Relaxed surfaces of FeCo10B3 (Fm-3m)

Miller indices refer to the conventional cell with roughly a = 10.4 Å. A slab's termination, or an adsorbate's site, needn't be the most stable one. Unless it was free, the lattice is the bulk crystal's, which may come from another functional.

A (111) slab (12 B, 40 Co and 4 Fe atoms, net moment 61.8 μB), relaxed in RPBE with the first 36 atoms held:
56
Lattice="7.3991 0 0 -3.6996 6.4079 0 0 0 25.5752" pbc="T T F"
Co 3.7 2.136 5.881
Co 2.487 0.066 6.739
Co 4.912 0.066 6.739
Co 1.3 2.121 6.739
Co 6.099 2.121 6.739
Co 2.513 4.221 6.739
Co 4.886 4.221 6.739
Co 0 0 7.411
Fe 3.7 2.136 8.186
B 0 1.904 8.35
B -2.05 5.456 8.35
B 2.05 5.456 8.35
Co -1.239 3.556 8.723
Co 1.239 3.556 8.723
Co 0 5.703 8.723
Co 1.762 1.017 8.984
Co 5.637 1.017 8.984
Co 3.7 4.373 8.984
Co 0 2.035 10.423
Co -1.938 5.391 10.423
Co 1.938 5.391 10.423
Co 3.7 0.696 10.688
Co 2.452 2.856 10.688
Co 4.947 2.856 10.688
B 1.659 0.958 11.058
B 5.741 0.958 11.058
B 3.7 4.493 11.058
Fe 0 4.272 11.214
Co 0 0 11.861
Co -1.205 2.136 12.724
Co 1.205 2.136 12.724
Co -2.452 4.296 12.724
Co 2.452 4.296 12.724
Co -1.247 6.384 12.724
Co 1.247 6.384 12.724
Co 0 4.272 13.587
Fe 0 0 14.202
B -1.647 3.321 14.414
B 1.647 3.321 14.414
B 0 6.174 14.414
Co 2.451 1.415 14.765
Co 4.948 1.415 14.765
Co 3.7 3.578 14.765
Co 0 2.205 14.991
Co -1.79 5.305 14.991
Co 1.79 5.305 14.991
Co -1.616 3.339 16.499
Co 1.616 3.339 16.499
Co 0 6.138 16.499
Co 1.272 0.735 16.714
Co 6.127 0.735 16.714
Co 3.7 4.939 16.714
Fe 3.7 2.136 16.918
B 0 2.268 17
B -1.735 5.274 17
B 1.735 5.274 17

A (111) slab with H added as an adsorbate (12 B, 40 Co, 4 Fe and 1 H atoms, net moment 62.4 μB), relaxed in RPBE with the first 38 atoms held:
57
Lattice="7.3991 0 0 -3.6996 6.4079 0 0 0 25.5752" pbc="T T F"
B 0 2.268 6.072
B -1.735 5.274 6.072
B 1.735 5.274 6.072
Fe 3.7 2.136 6.151
Co 1.272 0.735 6.36
Co 6.127 0.735 6.36
Co 3.7 4.939 6.36
Co -1.618 3.338 6.571
Co 1.618 3.338 6.571
Co 0 6.14 6.571
Co 0 2.211 8.081
Co -1.785 5.302 8.081
Co 1.785 5.302 8.081
Co 2.451 1.415 8.309
Co 4.948 1.415 8.309
Co 3.7 3.578 8.309
B -1.648 3.321 8.66
B 1.648 3.321 8.66
B 0 6.174 8.66
Fe 0 0 8.841
Co 0 4.272 9.488
Co -1.205 2.136 10.351
Co 1.205 2.136 10.351
Co -2.452 4.296 10.351
Co 2.452 4.296 10.351
Co -1.247 6.384 10.351
Co 1.247 6.384 10.351
Co 0 0 11.214
Fe 0 4.272 11.861
B 1.659 0.958 12.018
B 5.741 0.958 12.018
B 3.7 4.493 12.018
Co 3.7 0.696 12.388
Co 2.452 2.856 12.388
Co 4.947 2.856 12.388
Co 0 2.035 12.652
Co -1.938 5.391 12.652
Co 1.938 5.391 12.652
Co 1.727 1 14.106
Co 5.673 0.997 14.099
Co 3.697 4.412 14.106
Co -1.24 3.553 14.36
Co 1.237 3.558 14.351
Co 0.003 5.705 14.36
B 0.002 1.91 14.731
B -2.045 5.452 14.723
B 2.046 5.451 14.731
Fe 3.71 2.13 14.83
Co 7.397 0.001 15.698
Co 2.475 0.058 16.333
Co 4.896 0.084 16.339
Co 6.075 2.126 16.339
Co 4.887 4.235 16.333
Co 1.264 2.122 16.357
Co 2.494 4.252 16.356
Co 3.672 2.152 17.148
H 2.134 3.04 17.565

A (111) slab with H added as an adsorbate (12 B, 40 Co, 4 Fe and 1 H atoms, net moment 62.3 μB), relaxed in RPBE with the first 38 atoms held:
57
Lattice="7.3991 0 0 -3.6996 6.4079 0 0 0 25.5752" pbc="T T F"
B 0 2.268 6.072
B -1.735 5.274 6.072
B 1.735 5.274 6.072
Fe 3.7 2.136 6.151
Co 1.272 0.735 6.36
Co 6.127 0.735 6.36
Co 3.7 4.939 6.36
Co -1.618 3.338 6.571
Co 1.618 3.338 6.571
Co 0 6.14 6.571
Co 0 2.211 8.081
Co -1.785 5.302 8.081
Co 1.785 5.302 8.081
Co 2.451 1.415 8.309
Co 4.948 1.415 8.309
Co 3.7 3.578 8.309
B -1.648 3.321 8.66
B 1.648 3.321 8.66
B 0 6.174 8.66
Fe 0 0 8.841
Co 0 4.272 9.488
Co -1.205 2.136 10.351
Co 1.205 2.136 10.351
Co -2.452 4.296 10.351
Co 2.452 4.296 10.351
Co -1.247 6.384 10.351
Co 1.247 6.384 10.351
Co 0 0 11.214
Fe 0 4.272 11.861
B 1.659 0.958 12.018
B 5.741 0.958 12.018
B 3.7 4.493 12.018
Co 3.7 0.696 12.388
Co 2.452 2.856 12.388
Co 4.947 2.856 12.388
Co 0 2.035 12.652
Co -1.938 5.391 12.652
Co 1.938 5.391 12.652
Co 1.726 0.997 14.102
Co 5.669 1.001 14.099
Co 3.702 4.409 14.099
Co 1.242 3.55 14.37
Co -1.238 3.557 14.356
Co -0.004 5.708 14.37
B 0.004 1.913 14.733
B -2.041 5.455 14.733
B 2.044 5.452 14.717
Fe 3.71 2.142 14.832
Co 3.69 6.402 15.687
Co 4.919 0.064 16.325
Co 6.095 2.128 16.342
Co 2.515 4.228 16.325
Co 4.891 4.215 16.342
Co 2.472 0.052 16.362
Co 1.281 2.115 16.362
Co 3.684 2.127 17.151
H 2.22 1.282 17.617

A (111) slab with OH added as an adsorbate (12 B, 40 Co, 4 Fe, 1 H and 1 O atoms, net moment 62.7 μB), relaxed in RPBE with the first 38 atoms held:
58
Lattice="7.3991 0 0 -3.6996 6.4079 0 0 0 25.5752" pbc="T T F"
B 0 2.268 6.072
B -1.735 5.274 6.072
B 1.735 5.274 6.072
Fe 3.7 2.136 6.151
Co 1.272 0.735 6.36
Co 6.127 0.735 6.36
Co 3.7 4.939 6.36
Co -1.618 3.338 6.571
Co 1.618 3.338 6.571
Co 0 6.14 6.571
Co 0 2.211 8.081
Co -1.785 5.302 8.081
Co 1.785 5.302 8.081
Co 2.451 1.415 8.309
Co 4.948 1.415 8.309
Co 3.7 3.578 8.309
B -1.648 3.321 8.66
B 1.648 3.321 8.66
B 0 6.174 8.66
Fe 0 0 8.841
Co 0 4.272 9.488
Co -1.205 2.136 10.351
Co 1.205 2.136 10.351
Co -2.452 4.296 10.351
Co 2.452 4.296 10.351
Co -1.247 6.384 10.351
Co 1.247 6.384 10.351
Co 0 0 11.214
Fe 0 4.272 11.861
B 1.659 0.958 12.018
B 5.741 0.958 12.018
B 3.7 4.493 12.018
Co 3.7 0.696 12.388
Co 2.452 2.856 12.388
Co 4.947 2.856 12.388
Co 0 2.035 12.652
Co -1.938 5.391 12.652
Co 1.938 5.391 12.652
Co 1.728 0.999 14.102
Co 5.664 1.002 14.097
Co 3.698 4.412 14.102
Co -1.233 3.55 14.351
Co 1.25 3.55 14.366
Co 0.009 5.7 14.351
B 0.006 1.91 14.732
B 2.049 5.448 14.732
B -2.043 5.451 14.713
Fe 3.694 2.139 14.869
Co 7.39 0.005 15.698
Co 2.477 0.042 16.321
Co 4.883 0.096 16.331
Co 6.058 2.131 16.331
Co 4.902 4.242 16.321
Co 1.228 2.091 16.39
Co 2.502 4.298 16.39
Co 3.73 2.118 17.216
O 2.034 3.098 17.922
H 1.583 3.358 18.74

A (111) slab with OH added as an adsorbate (12 B, 40 Co, 4 Fe, 1 H and 1 O atoms, net moment 62.7 μB), relaxed in RPBE with the first 38 atoms held:
58
Lattice="7.3991 0 0 -3.6996 6.4079 0 0 0 25.5752" pbc="T T F"
B 0 2.268 6.072
B -1.735 5.274 6.072
B 1.735 5.274 6.072
Fe 3.7 2.136 6.151
Co 1.272 0.735 6.36
Co 6.127 0.735 6.36
Co 3.7 4.939 6.36
Co -1.618 3.338 6.571
Co 1.618 3.338 6.571
Co 0 6.14 6.571
Co 0 2.211 8.081
Co -1.785 5.302 8.081
Co 1.785 5.302 8.081
Co 2.451 1.415 8.309
Co 4.948 1.415 8.309
Co 3.7 3.578 8.309
B -1.648 3.321 8.66
B 1.648 3.321 8.66
B 0 6.174 8.66
Fe 0 0 8.841
Co 0 4.272 9.488
Co -1.205 2.136 10.351
Co 1.205 2.136 10.351
Co -2.452 4.296 10.351
Co 2.452 4.296 10.351
Co -1.247 6.384 10.351
Co 1.247 6.384 10.351
Co 0 0 11.214
Fe 0 4.272 11.861
B 1.659 0.958 12.018
B 5.741 0.958 12.018
B 3.7 4.493 12.018
Co 3.7 0.696 12.388
Co 2.452 2.856 12.388
Co 4.947 2.856 12.388
Co 0 2.035 12.652
Co -1.938 5.391 12.652
Co 1.938 5.391 12.652
Co 1.724 1.005 14.107
Co 5.675 1.005 14.107
Co 3.7 4.39 14.093
Co 0 5.691 14.349
Co -1.244 3.541 14.355
Co 1.244 3.541 14.355
B -2.046 5.454 14.715
B 2.046 5.454 14.715
B 0 1.904 14.763
Fe 3.7 2.123 14.865
Co 3.7 6.378 15.669
Co 2.49 0.068 16.326
Co 4.909 0.068 16.326
Co 2.523 4.221 16.318
Co 4.876 4.221 16.318
Co 1.287 2.133 16.44
Co 6.112 2.133 16.44
Co 3.7 2.126 17.17
O 0 2.58 17.837
H 0 3.521 18.084

A (111) slab (12 B, 40 Co and 4 Fe atoms, net moment 71 μB), relaxed in r2SCAN with the first 28 atoms held:
56
Lattice="7.315 0 0 -3.6575 6.335 0 0 0 25.4362" pbc="T T F"
Co 3.657 2.112 5.825
Co 2.474 0.085 6.716
Co 4.841 0.085 6.716
Co 1.311 2.099 6.716
Co 6.004 2.099 6.716
Co 2.495 4.15 6.716
Co 4.82 4.15 6.716
Co 0 0 7.379
Fe 3.657 2.112 8.142
B 0 1.877 8.313
B -2.032 5.396 8.313
B 2.032 5.396 8.313
Co -1.23 3.513 8.687
Co 1.23 3.513 8.687
Co 0 5.643 8.687
Co 1.727 0.997 8.934
Co 5.588 0.997 8.934
Co 3.657 4.341 8.934
Co 0 2.02 10.364
Co -1.908 5.325 10.364
Co 1.908 5.325 10.364
Co 3.657 0.688 10.623
Co 2.424 2.824 10.623
Co 4.891 2.824 10.623
B 1.62 0.935 10.973
B 5.695 0.935 10.973
B 3.657 4.464 10.973
Fe 0 4.223 11.144
Co 0 0 11.793
Co -1.196 2.127 12.629
Co 1.196 2.127 12.629
Co -2.413 4.236 12.629
Co 2.413 4.236 12.629
Co -1.217 6.307 12.629
Co 1.217 6.307 12.629
Co 0 4.223 13.483
Fe 0 0 14.107
B -1.624 3.286 14.334
B 1.624 3.286 14.334
B 0 6.098 14.334
Co 2.405 1.388 14.673
Co 4.91 1.388 14.673
Co 3.657 3.558 14.673
Co 0 2.174 14.871
Co -1.775 5.248 14.871
Co 1.775 5.248 14.871
Co -1.581 3.31 16.355
Co 1.581 3.31 16.355
Co 0 6.049 16.355
Co 1.269 0.733 16.578
Co 6.046 0.733 16.578
Co 3.657 4.869 16.578
Fe 3.657 2.112 16.77
B 0 2.24 16.875
B -1.718 5.215 16.875
B 1.718 5.215 16.875

A (111) slab with CO2H added as an adsorbate (12 B, 1 C, 40 Co, 4 Fe, 1 H and 2 O atoms, net moment 70.8 μB), relaxed in r2SCAN with the first 28 atoms held:
60
Lattice="7.315 0 0 -3.6575 6.335 0 0 0 25.4362" pbc="T T F"
B 0 2.239 6.058
B -1.718 5.215 6.058
B 1.718 5.215 6.058
Fe 3.657 2.112 6.161
Co 1.269 0.733 6.356
Co 6.046 0.733 6.356
Co 3.657 4.87 6.356
Co -1.581 3.311 6.58
Co 1.581 3.311 6.58
Co 0 6.049 6.58
Co 0 2.175 8.063
Co -1.774 5.247 8.063
Co 1.774 5.247 8.063
Co 2.407 1.389 8.257
Co 4.908 1.389 8.257
Co 3.657 3.556 8.257
B -1.625 3.285 8.604
B 1.625 3.285 8.604
B 0 6.099 8.604
Fe 0 0 8.824
Co 0 4.223 9.455
Co -1.191 2.112 10.3
Co 1.191 2.112 10.3
Co -2.424 4.248 10.3
Co 2.424 4.248 10.3
Co -1.233 6.311 10.3
Co 1.233 6.311 10.3
Co 0 0 11.144
Fe 0 4.227 11.77
B 1.628 0.932 11.955
B 5.693 0.935 11.964
B 3.659 4.466 11.966
Co 3.659 0.694 12.319
Co 2.427 2.825 12.314
Co 4.887 2.821 12.32
Co 0.004 2.024 12.561
Co -1.907 5.321 12.569
Co 1.908 5.324 12.568
Co 1.743 1.008 13.994
Co 5.602 0.994 14.006
Co 3.659 4.323 14.012
Co -1.211 3.526 14.219
Co 1.215 3.513 14.239
Co -0.003 5.635 14.24
B -0.002 1.865 14.623
B -2.045 5.408 14.618
B 2.033 5.399 14.625
Fe 3.676 2.096 14.86
Co 0.011 0.001 15.552
Co 2.5 0.092 16.205
Co 4.865 0.105 16.207
Co 1.365 2.105 16.19
Co 2.497 4.15 16.204
Co 4.859 4.147 16.195
Co 6.078 2.132 16.261
Co 3.622 2.107 17.222
C -1.45 2.967 18.02
H 0.236 3.784 18.131
O 4.826 2.663 18.677
O -0.518 3.607 18.724

A (111) slab with CO2H added as an adsorbate (12 B, 1 C, 40 Co, 4 Fe, 1 H and 2 O atoms, net moment 69.9 μB), relaxed in r2SCAN with the first 28 atoms held:
60
Lattice="7.315 0 0 -3.6575 6.335 0 0 0 25.4362" pbc="T T F"
Co 3.657 2.112 5.825
Co 2.474 0.085 6.716
Co 4.841 0.085 6.716
Co 1.311 2.099 6.716
Co 6.004 2.099 6.716
Co 2.495 4.15 6.716
Co 4.82 4.15 6.716
Co 0 0 7.379
Fe 3.657 2.112 8.142
B 0 1.877 8.313
B -2.032 5.396 8.313
B 2.032 5.396 8.313
Co -1.23 3.513 8.687
Co 1.23 3.513 8.687
Co 0 5.643 8.687
Co 1.727 0.997 8.934
Co 5.588 0.997 8.934
Co 3.657 4.341 8.934
Co 0 2.02 10.364
Co -1.908 5.325 10.364
Co 1.908 5.325 10.364
Co 3.657 0.688 10.623
Co 2.424 2.824 10.623
Co 4.891 2.824 10.623
B 1.62 0.935 10.973
B 5.695 0.935 10.973
B 3.657 4.464 10.973
Fe 0 4.223 11.144
Co 0 0 11.788
Co -1.201 2.118 12.634
Co 1.197 2.126 12.633
Co -2.419 4.238 12.628
Co 2.415 4.235 12.633
Co -1.222 6.31 12.628
Co 1.223 6.315 12.634
Co 0.003 4.221 13.485
Fe 7.312 0.002 14.098
B -1.631 3.276 14.321
B 1.622 3.287 14.344
B 0.005 6.109 14.321
Co 2.413 1.394 14.67
Co 4.898 1.395 14.712
Co 3.657 3.547 14.669
Co -0.002 2.164 14.867
Co -1.778 5.249 14.85
Co 1.782 5.254 14.867
Co -1.563 3.323 16.327
Co -0.002 6.026 16.327
Co 1.577 3.312 16.363
Co 1.275 0.716 16.56
Co 3.674 4.871 16.56
Co 6.033 0.739 16.722
Fe 3.648 2.116 16.884
B 0.016 2.221 16.866
B -1.705 5.207 16.852
B 1.741 5.209 16.867
C 5.435 1.086 18.478
O 4.367 1.705 18.698
H 6.9 0.241 19.261
O 6.102 0.703 19.555

A (111) slab with CO2H added as an adsorbate (12 B, 1 C, 40 Co, 4 Fe, 1 H and 2 O atoms, net moment 70.6 μB), relaxed in r2SCAN with the first 28 atoms held:
60
Lattice="7.315 0 0 -3.6575 6.335 0 0 0 25.4362" pbc="T T F"
B 0 2.239 6.058
B -1.718 5.215 6.058
B 1.718 5.215 6.058
Fe 3.657 2.112 6.161
Co 1.269 0.733 6.356
Co 6.046 0.733 6.356
Co 3.657 4.87 6.356
Co -1.581 3.311 6.58
Co 1.581 3.311 6.58
Co 0 6.049 6.58
Co 0 2.175 8.063
Co -1.774 5.247 8.063
Co 1.774 5.247 8.063
Co 2.407 1.389 8.257
Co 4.908 1.389 8.257
Co 3.657 3.556 8.257
B -1.625 3.285 8.604
B 1.625 3.285 8.604
B 0 6.099 8.604
Fe 0 0 8.824
Co 0 4.223 9.455
Co -1.191 2.112 10.3
Co 1.191 2.112 10.3
Co -2.424 4.248 10.3
Co 2.424 4.248 10.3
Co -1.233 6.311 10.3
Co 1.233 6.311 10.3
Co 0 0 11.144
Fe 0 4.226 11.775
B 1.629 0.937 11.964
B 5.687 0.937 11.964
B 3.658 4.463 11.979
Co 3.658 0.69 12.317
Co 2.425 2.827 12.315
Co 4.89 2.826 12.316
Co 0 2.028 12.557
Co -1.907 5.325 12.566
Co 1.908 5.325 12.566
Co 1.716 0.999 13.995
Co 5.601 0.999 13.996
Co 3.658 4.367 14.022
Co -1.232 3.517 14.232
Co 1.234 3.516 14.234
Co 0.001 5.626 14.237
B 0.001 1.887 14.626
B -2.03 5.395 14.626
B 2.031 5.395 14.626
Fe 3.658 2.145 14.775
Co 0.001 0.018 15.599
Co 2.492 0.137 16.171
Co 4.828 0.136 16.172
Co 1.299 2.116 16.23
Co 6.019 2.115 16.23
Co 2.487 4.229 16.278
Co 4.831 4.228 16.277
Co 3.66 2.044 17.088
O -1.116 3.493 17.708
O 1.117 3.493 17.708
C 0.001 3.989 18.05
H 0 4.853 18.719
